Relaxed structures from a DFT study of these cases:
- bulk wurtzite Zn0.67Mg0.33O; ordered alloy with zigzag chains of the rarer cation, stress-free
- bulk rock-salt NbN; stress-free
- a shorted capacitor of wurtzite Zn0.67Mg0.33O (0001) between N-ended NbN(111) electrodes; 8 cation planes thick, ordered alloy with zigzag chains of the rarer cation, rock-salt NbN strained to fit the film, abrupt single-domain model

They can include metastable forms, forms that only their symmetry keeps from distorting, and reference structures, such as a clean host or a free molecule. Many lattices were held, and may come from another functional. Learned potentials proposed many of the starting structures, and made any amorphous part.

A periodic stack of film and electrode (8 Mg, 12 N, 9 Nb, 24 O and 16 Zn atoms), relaxed in r2SCAN+rVV10 with its third lattice vector free:
69
Lattice="5.6074 0 0 -2.8037 4.8578 0 1.9918 -0.1834 29.9256" pbc="T T T"
Zn 2.544 4.832 0.137
O 0.032 3.185 1.913
O 2.835 1.641 1.96
O 2.798 4.843 2.072
Mg -0.884 4.835 2.502
Zn 4.68 1.639 2.638
Zn 1.856 3.198 2.638
O 1.894 -0.022 4.496
O 4.695 1.603 4.6
O 1.888 3.218 4.6
Mg 5.647 -0.018 5.156
Zn 2.815 1.579 5.18
Zn 0.011 3.238 5.188
O 5.665 -0.021 7.128
O 2.833 1.585 7.157
O 0.029 3.23 7.162
Zn 4.713 1.592 7.749
Zn 1.911 3.222 7.748
Mg 1.905 -0.021 7.781
O 1.881 -0.029 9.742
O 4.708 1.579 9.732
O 1.905 3.219 9.732
Zn 2.834 1.591 10.338
Zn 0.03 3.206 10.337
Mg 5.629 -0.031 10.371
O 5.664 -0.027 12.333
O 2.842 1.584 12.316
O 0.04 3.221 12.316
Mg 1.922 -0.027 12.945
Zn 4.714 1.6 12.921
Zn 1.912 3.206 12.923
O 1.895 -0.023 14.913
O 4.706 1.596 14.896
O 1.906 3.218 14.898
Mg 5.627 -0.019 15.499
Zn 2.841 1.603 15.52
Zn 0.038 3.208 15.513
O 5.649 -0.018 17.461
O 2.853 1.599 17.497
O 0.054 3.208 17.49
Mg 1.91 -0.034 18.056
Zn 4.728 1.597 18.14
Zn 1.921 3.23 18.131
N 1.854 0.017 20.132
N 1.927 3.25 20.142
N 4.662 1.612 20.152
Nb 2.625 1.602 21.011
Nb 5.546 0.109 21.067
Nb 0.001 3.226 21.311
N 3.71 0.05 22.302
N 1.047 1.518 22.413
N 3.7 3.264 22.426
Nb 4.73 1.55 23.491
Nb 1.862 3.332 23.66
Nb -0.705 4.616 23.724
N 5.731 -0.095 24.766
N 2.773 1.694 24.76
N -0.005 3.063 24.869
Nb 0.861 1.504 25.897
Nb 3.648 3.015 26.322
N 4.61 1.443 27.032
N -0.886 4.678 26.985
N 1.899 3.111 27.113
Nb 3.606 -0.142 27.844
O 3.016 1.19 29.359
O 0.202 3.271 29.365
O 2.736 4.669 29.405
Zn 4.927 1.59 29.898
Mg 2.086 2.885 29.854
